Relaxed crystal structures

Rb2Hg(TeO3)2 (R-3m), relaxed in HSE06:
{"group": "R-3m", "cell": {"a": 6.075, "c": 20.221}, "sites": [["Rb", "6c", 0, 0, 0.1888], ["Hg", "3a", 0, 0, 0], ["Te", "6c", 0, 0, 0.3704], ["O", "18h", 0.1584, 0.8416, 0.5893]]}

Rb2Hg(TeO3)2 (C2/m), relaxed in HSE06:
{"group": "C2/m", "cell": {"a": 10.29, "b": 6.394, "c": 7.911, "beta": 120.61}, "sites": [["Hg", "2a", 0, 0, 0], ["Rb", "4i", 0.1932, 0, 0.5634], ["Te", "4i", 0.369, 0, 0.1204], ["O", "4i", 0.2296, 0, 0.2106], ["O", "8j", 0.4873, 0.2252, 0.2546]]}

RbTl3(TeO3)2 (P321), relaxed in HSE06:
{"group": "P321", "cell": {"a": 6.438, "c": 7.659}, "sites": [["Rb", "1a", 0, 0, 0], ["Tl", "1b", 0, 0, 0.5], ["Tl", "2d", "1/3", "2/3", 0.3669], ["Te", "2d", "1/3", "2/3", 0.8461], ["O", "6g", 0.1059, 0.7205, 0.7395]]}

KNaTeO3 (P-3), relaxed in HSE06:
{"group": "P-3", "cell": {"a": 6.059, "c": 6.967}, "sites": [["K", "1a", 0, 0, 0], ["K", "1b", 0, 0, 0.5], ["Na", "2d", "1/3", "2/3", 0.1222], ["Te", "2d", "1/3", "2/3", 0.6527], ["O", "6g", 0.0642, 0.3907, 0.7729]]}

KNaTeO3 (P-3), relaxed in HSE06:
{"group": "P-3", "cell": {"a": 6.016, "c": 6.728}, "sites": [["Na", "1a", 0, 0, 0], ["Na", "1b", 0, 0, 0.5], ["K", "2d", "1/3", "2/3", 0.3757], ["Te", "2d", "1/3", "2/3", 0.8653], ["O", "6g", 0.1263, 0.3557, 0.7408]]}
